Relaxed structures: P42/nmc ZrO2(100) on Fd-3m C(110)

1 cell of ZrO2(100) on 2 of C(110), with [010] along [001]; the film is strained by −1.0% and −3.2% in the plane and +1.3% along its normal. The learned potential PET-MAD placed the film on the substrate, for up to three pairs of terminations. DFT then relaxed up to 6 Å on each side of the interface, with the rest of the substrate held and the rest of the film rigid, and the same atoms of each slab alone.

The interface (44 C, 4 H, 22 O and 11 Zr atoms), relaxed in r2SCAN+rVV10:
81
Lattice="0 3.5588 0 -5.0329 0 0 0 0 48" pbc="T T F"
H -2.518 1.197 7.064
H -0.001 1.197 7.064
H -3.775 3.25 7.065
H -1.259 3.25 7.065
C -2.517 1.797 7.976
C 0 1.797 7.976
C -3.775 2.65 7.976
C -1.258 2.65 7.976
C -3.775 0.003 9.204
C -1.259 0.003 9.204
C -2.517 0.886 9.205
C 0 0.886 9.205
C -2.516 1.778 10.46
C 0 1.778 10.46
C -3.775 2.669 10.46
C -1.259 2.669 10.46
C -3.775 0 11.715
C -1.258 0 11.715
C -2.517 0.89 11.715
C 0 0.89 11.715
C -2.517 1.779 12.973
C 0 1.779 12.973
C -3.775 2.669 12.973
C -1.258 2.669 12.973
C -3.775 0 14.231
C -1.258 0 14.231
C -2.517 0.89 14.231
C 0 0.89 14.231
C -2.517 1.779 15.489
C 0 1.779 15.489
C -3.775 2.669 15.489
C -1.258 2.669 15.489
C -3.775 0 16.748
C -1.258 0 16.748
C -2.517 0.89 16.748
C 0 0.89 16.748
C -2.516 1.777 17.994
C -0.009 1.781 18.005
C -3.781 2.657 17.996
C -1.26 2.671 18.02
C -2.515 0.878 19.25
C -1.261 0.02 19.305
C -3.788 0.054 19.278
C -0.015 0.888 19.293
C -3.795 2.535 20.271
C -2.536 1.818 20.407
C -5.008 1.84 20.488
C -1.276 2.656 20.554
O -1.454 3.233 21.911
Zr -3.053 1.23 22.469
O -3.928 3.048 22.759
O -1.874 1.29 24.119
Zr -0.432 3.069 24.181
O -4.46 1.283 24.376
Zr -2.955 1.286 26.024
O -1.494 3.066 26.001
O -4.015 3.064 26.052
O -4.406 1.286 27.833
O -1.903 1.287 27.832
Zr -0.43 3.066 27.832
Zr -2.933 1.281 29.654
O -3.991 3.06 29.653
O -1.462 3.058 29.654
O -4.406 1.286 31.476
O -1.903 1.287 31.475
Zr -0.43 3.066 31.475
Zr -2.933 1.281 33.297
O -3.991 3.06 33.297
O -1.462 3.058 33.298
O -4.406 1.286 35.12
O -1.903 1.287 35.119
Zr -0.43 3.066 35.119
Zr -2.976 1.284 36.844
O -3.967 3.065 36.863
O -1.443 3.067 36.97
O -4.573 1.285 38.79
O -2.049 1.286 38.764
Zr -0.718 3.065 39.005
Zr -3.268 1.286 40.362
O -1.97 3.067 40.62
O -4.396 3.065 40.68

The strained slab of P42/nmc ZrO2(100) alone (22 O and 11 Zr atoms), relaxed in r2SCAN+rVV10:
33
Lattice="0 3.5588 0 -5.0329 0 0 0 0 32" pbc="T T F"
O -3.814 3.066 6.808
O -1.381 3.066 6.86
Zr -2.672 1.287 7.109
Zr -0.121 3.066 8.475
O -3.967 1.287 8.695
O -1.444 1.287 8.704
O -0.865 3.066 10.504
Zr -2.392 1.287 10.618
O -3.392 3.066 10.604
O -3.821 1.287 12.357
O -1.318 1.288 12.356
Zr -4.877 3.066 12.356
Zr -2.347 1.282 14.178
O -3.406 3.061 14.178
O -0.877 3.059 14.178
O -3.821 1.287 16
O -1.318 1.288 15.999
Zr -4.877 3.066 15.999
Zr -2.347 1.282 17.822
O -3.406 3.061 17.821
O -0.877 3.059 17.822
O -3.821 1.287 19.644
O -1.318 1.288 19.643
Zr -4.877 3.066 19.643
Zr -2.391 1.285 21.369
O -3.382 3.065 21.387
O -0.858 3.068 21.494
O -3.988 1.286 23.314
O -1.464 1.287 23.288
Zr -0.133 3.065 23.529
Zr -2.683 1.287 24.886
O -1.385 3.067 25.144
O -3.811 3.065 25.204
